Relaxed surfaces of PaPt3 (P63/mmc)

Miller indices refer to the conventional cell with roughly a = 5.8 Å, c = 5.0 Å. A slab's termination, or an adsorbate's site, needn't be the most stable one. Unless it was free, the lattice is the bulk crystal's, which may come from another functional.

A (10-10) slab (6 Pa and 18 Pt atoms), relaxed in r2SCAN:
24
Lattice="5.0843 0 0 0 5.7162 0 0 0 28.7144" pbc="T T F"
Pt 1.271 1.444 7.853
Pt 1.271 4.273 7.853
Pa 3.813 0 8.505
Pt 3.813 2.858 8.542
Pa 1.271 2.858 10.185
Pt 1.271 0 10.323
Pt 3.813 1.403 11.06
Pt 3.813 4.314 11.06
Pt 1.271 1.42 12.725
Pt 1.271 4.296 12.725
Pt 3.813 0 13.518
Pa 3.813 2.858 13.516
Pa 1.271 0 15.198
Pt 1.271 2.858 15.196
Pt 3.813 1.438 15.99
Pt 3.813 4.278 15.99
Pt 1.271 1.456 17.654
Pt 1.271 4.261 17.654
Pt 3.813 2.858 18.391
Pa 3.813 0 18.53
Pt 1.271 0 20.172
Pa 1.271 2.858 20.209
Pt 3.813 1.415 20.861
Pt 3.813 4.302 20.861

A (10-13) slab (14 Pa and 42 Pt atoms), relaxed in r2SCAN:
56
Lattice="5.7162 0 0 2.8581 15.6973 0 0 0 26.4653" pbc="T T F"
Pt 2.858 2.67 8.092
Pa 5.716 2.672 8.068
Pt 4.253 9.108 8.543
Pt 7.179 9.108 8.543
Pt 1.432 0.358 8.675
Pt 4.285 0.358 8.675
Pt 2.858 6.744 9.049
Pa 5.716 6.93 9.148
Pa 5.716 13.745 9.411
Pt 2.858 13.779 9.432
Pt 1.426 4.49 9.714
Pt 4.29 4.49 9.714
Pt 4.325 11.474 10.145
Pt 7.108 11.474 10.145
Pa 2.858 2.014 10.762
Pt 5.716 1.977 10.78
Pa 2.858 9.078 10.956
Pt 5.716 9.143 11.107
Pt 4.291 15.342 11.565
Pt 7.142 15.342 11.565
Pt 1.437 6.729 11.772
Pt 4.279 6.729 11.772
Pa 2.858 12.984 12.239
Pt 5.716 12.97 12.302
Pt 2.858 4.406 12.518
Pa 5.716 4.382 12.48
Pt 4.289 10.649 13.096
Pt 7.143 10.649 13.096
Pt 1.427 2.012 13.37
Pt 4.289 2.012 13.37
Pt 2.858 8.254 13.947
Pa 5.716 8.279 13.986
Pt 2.858 15.388 14.163
Pa 5.716 15.374 14.226
Pt 1.437 5.932 14.694
Pt 4.279 5.932 14.694
Pt 4.284 13.016 14.9
Pt 7.149 13.016 14.9
Pt 5.716 3.518 15.359
Pa 2.858 3.583 15.509
Pa 2.858 10.646 15.703
Pt 5.716 10.683 15.686
Pt 1.392 1.186 16.321
Pt 4.325 1.186 16.321
Pt 4.29 8.171 16.751
Pt 7.142 8.171 16.751
Pt 5.716 14.579 17.034
Pa 2.858 14.612 17.054
Pa 5.716 5.731 17.317
Pt 2.858 5.916 17.417
Pt 4.285 12.303 17.79
Pt 7.148 12.303 17.79
Pt 1.463 3.553 17.922
Pt 4.253 3.553 17.922
Pt 2.858 9.99 18.374
Pa 5.716 9.988 18.398

A (10-12) slab (10 Pa and 30 Pt atoms), relaxed in r2SCAN:
40
Lattice="5.7162 0 0 0 11.1299 0 0 0 27.5547" pbc="T T F"
Pt 1.447 0.306 8.094
Pt 4.27 0.306 8.094
Pa 2.858 9.305 9.026
Pt 0 9.204 9.117
Pa 2.858 2.184 9.623
Pt 0 2.123 9.789
Pt 1.44 7.022 10.045
Pt 4.276 7.022 10.045
Pa 0 4.735 10.897
Pt 2.858 4.749 10.951
Pt 1.434 11.047 11.011
Pt 4.282 11.047 11.011
Pa 0 8.798 11.962
Pt 2.858 8.777 11.985
Pt 1.413 2.513 12.246
Pt 4.304 2.513 12.246
Pt 1.431 6.546 12.954
Pt 4.285 6.546 12.954
Pa 2.858 0.307 13.514
Pt 0 0.343 13.56
Pt 0 4.302 13.995
Pa 2.858 4.338 14.041
Pt 1.431 9.229 14.6
Pt 4.285 9.229 14.6
Pt 1.413 2.132 15.309
Pt 4.304 2.132 15.309
Pa 0 6.977 15.593
Pt 2.858 6.998 15.57
Pt 1.434 4.728 16.544
Pt 4.282 4.728 16.544
Pt 2.858 11.026 16.604
Pa 0 11.041 16.657
Pt 1.44 8.753 17.51
Pt 4.276 8.753 17.51
Pt 0 2.522 17.766
Pa 2.858 2.461 17.931
Pt 0 6.571 18.437
Pa 2.858 6.47 18.529
Pt 1.447 4.339 19.46
Pt 4.27 4.339 19.46
